Relaxed crystal structures

Sn4TeSe3 (Pmn21), relaxed in r2SCAN+rVV10:
{"group": "Pmn2_1", "cell": {"a": 12.197, "b": 6.195, "c": 6.174}, "sites": [["Sn", "2a", 0, 0.2639, 0], ["Sn", "2a", 0, 0.7315, 0.4759], ["Sn", "4b", 0.243, 0.7307, 0.9711], ["Te", "2a", 0, 0.233, 0.51], ["Se", "2a", 0, 0.7205, 0.0155], ["Se", "4b", 0.2508, 0.2789, 0.0126]]}

Si4TeSe3 (Pmn21), relaxed in r2SCAN+rVV10:
{"group": "Pmn2_1", "cell": {"a": 11.184, "b": 5.658, "c": 5.629}, "sites": [["Si", "2a", 0, 0.2095, 0], ["Si", "2a", 0, 0.7576, 0.4678], ["Si", "4b", 0.2463, 0.7095, 0.9705], ["Te", "2a", 0, 0.2466, 0.5211], ["Se", "2a", 0, 0.7649, 0.0305], ["Se", "4b", 0.2493, 0.2726, 0.0266]]}

Ge4TeS3 (Pmn21), relaxed in r2SCAN+rVV10:
{"group": "Pmn2_1", "cell": {"a": 11.157, "b": 5.739, "c": 5.726}, "sites": [["Ge", "2a", 0, 0.2005, 0], ["Ge", "2a", 0, 0.7506, 0.449], ["Ge", "4b", 0.2421, 0.7082, 0.9474], ["Te", "2a", 0, 0.24, 0.5166], ["S", "2a", 0, 0.7719, 0.0284], ["S", "4b", 0.2485, 0.2903, 0.0162]]}

Sn4TeS3 (Pmn21), relaxed in r2SCAN+rVV10:
{"group": "Pmn2_1", "cell": {"a": 11.819, "b": 6.227, "c": 6.104}, "sites": [["Sn", "2a", 0, 0.2513, 0], ["Sn", "2a", 0, 0.6958, 0.4628], ["Sn", "4b", 0.2359, 0.7349, 0.9483], ["Te", "2a", 0, 0.2034, 0.5093], ["S", "2a", 0, 0.6683, 0.0223], ["S", "4b", 0.2525, 0.3221, 0.0135]]}

Si4TeS3 (Pmn21), relaxed in r2SCAN+rVV10:
{"group": "Pmn2_1", "cell": {"a": 11.042, "b": 5.618, "c": 5.548}, "sites": [["Si", "2a", 0, 0.2034, 0], ["Si", "2a", 0, 0.7707, 0.4417], ["Si", "4b", 0.2483, 0.7008, 0.9368], ["Te", "2a", 0, 0.255, 0.5116], ["S", "2a", 0, 0.7951, 0.0383], ["S", "4b", 0.2451, 0.3002, 0.0159]]}
